Relaxed structures from a DFT study of these cases:
- solid Ti(C6H7N2)2(NMe2)2 (C6H7N2 has SMILES CN=c1cccc[n-]1); molecular crystal, 2 formula units per primitive cell
- gaseous Ti(C6H7N2)2(NMe2)2 (C6H7N2 has SMILES CN=c1cccc[n-]1); 2 formula units per primitive cell

They can include metastable forms, forms that only their symmetry keeps from distorting, and reference structures, such as a clean host or a free molecule. Many lattices were held, and may come from another functional.

The crystal (TiC16H26N6), relaxed in rev-vdW-DF2 with the lattice free:
{"group": "Fdd2", "cell": {"a": 8.51, "b": 31.193, "c": 13.502}, "sites": [["C", "16b", 0.0238, 0.3926, 0.7721], ["C", "16b", 0.0499, 0.18, 0.7883], ["C", "16b", 0.0615, 0.0645, 0.1337], ["C", "16b", 0.0646, 0.282, 0.6881], ["C", "16b", 0.0656, 0.199, 0.4565], ["C", "16b", 0.0852, 0.166, 0.5248], ["C", "16b", 0.0906, 0.0982, 0.202], ["C", "16b", 0.0959, 0.4537, 0.3312], ["H", "16b", 0.0034, 0.3668, 0.8257], ["H", "16b", 0.0063, 0.341, 0.079], ["H", "16b", 0.0309, 0.0414, 0.8206], ["H", "16b", 0.0366, 0.1453, 0.772], ["H", "16b", 0.0409, 0.2813, 0.9552], ["H", "16b", 0.0496, 0.3663, 0.4498], ["H", "16b", 0.0903, 0.217, 0.0162], ["H", "16b", 0.0972, 0.3164, 0.6873], ["H", "16b", 0.1011, 0.2683, 0.7596], ["H", "16b", 0.105, 0.1949, 0.7234], ["H", "16b", 0.1165, 0.0164, 0.3783], ["H", "16b", 0.1167, 0.4327, 0.1014], ["H", "16b", 0.1197, 0.4188, 0.3319], ["N", "16b", 0.0757, 0.4585, 0.6387], ["N", "16b", 0.0995, 0.2998, 0.3085], ["N", "16b", 0.1027, 0.2237, 0.1728], ["Ti", "8a", 0, 0, 0.0129]]}

A free molecule (16 C, 26 H, 6 N and 1 Ti atoms), relaxed in rev-vdW-DF2:
49
pbc="F F F"
H -2.163 -3.765 2.661
H -1.93 2.927 3.694
H 0.077 -3.975 3.786
H -3.91 3.191 2.163
H -2.396 -2.129 0.761
H 0.071 1.654 2.848
H 1.988 -2.571 3.018
H -3.856 2.189 -0.119
H 2.504 -0.681 -2.316
H 1.669 -1.363 -3.748
H 2.133 -2.427 -2.389
H -1.491 -1.899 -1.904
H -0.243 -3.147 -2.179
H -0.717 -2.057 -3.512
H 0.949 1.388 -3.045
H 2.507 2.218 -2.736
H 0.964 3.061 -2.419
H 2.114 2.027 0.936
H 1.689 3.443 -0.066
H 3.217 2.569 -0.368
H 3.583 0.022 0.652
H 3.145 -0.34 2.344
H 3.53 -1.668 1.214
H -2.091 0.284 -2.968
H -3.471 0.273 -1.837
H -2.775 1.823 -2.386
C -1.313 -3.166 2.338
C -1.926 2.503 2.69
C -0.058 -3.275 2.959
C -3.025 2.644 1.828
C -1.443 -2.264 1.284
C -0.816 1.801 2.224
C 1.012 -2.499 2.538
C -3.005 2.092 0.555
N 0.475 -1.16 -2.002
N 1.463 1.556 -1.008
N -0.424 -1.522 0.854
N -0.77 1.277 1
N 1.655 -0.737 0.874
N -1.57 0.754 -1.007
C 1.753 -1.415 -2.642
C -0.541 -2.104 -2.417
C 1.471 2.075 -2.364
C 2.152 2.433 -0.084
C 3.034 -0.681 1.294
C -2.521 0.786 -2.091
C 0.804 -1.6 1.462
C -1.843 1.387 0.151
Ti 0.337 0.069 -0.523

A free molecule (16 C, 26 H, 6 N and 1 Ti atoms), relaxed in rev-vdW-DF2:
49
pbc="F F F"
H -2.142 -3.784 2.643
H -1.968 2.875 3.708
H 0.094 -3.974 3.781
H -3.951 3.121 2.179
H -2.379 -2.152 0.741
H 0.051 1.638 2.856
H 1.998 -2.555 3.021
H -3.88 2.138 -0.111
H 2.515 -0.648 -2.319
H 1.687 -1.327 -3.757
H 2.158 -2.396 -2.404
H -1.471 -1.899 -1.918
H -0.213 -3.135 -2.2
H -0.695 -2.042 -3.527
H 0.951 1.414 -3.037
H 2.502 2.254 -2.717
H 0.951 3.084 -2.4
H 2.095 2.037 0.953
H 1.664 3.456 -0.042
H 3.199 2.596 -0.343
H 3.145 -0.324 2.344
H 3.541 -1.648 1.214
H 3.585 0.042 0.653
H -2.784 1.816 -2.383
H -2.081 0.29 -2.977
H -3.464 0.253 -1.851
C -1.295 -3.178 2.323
C -1.957 2.459 2.702
C -0.043 -3.276 2.951
C -3.057 2.591 1.84
C -1.428 -2.278 1.269
C -0.837 1.777 2.231
C 1.024 -2.493 2.534
C -3.028 2.05 0.562
N 0.49 -1.144 -2.011
N 1.456 1.574 -0.997
N -0.412 -1.528 0.843
N -0.782 1.264 1.003
N 1.661 -0.729 0.871
N -1.571 0.749 -1.01
C 1.77 -1.386 -2.651
C -0.518 -2.093 -2.432
C 1.465 2.101 -2.349
C 2.134 2.45 -0.065
C 3.039 -0.664 1.294
C -2.519 0.779 -2.097
C 0.814 -1.597 1.455
C -1.854 1.367 0.153
Ti 0.34 0.075 -0.525
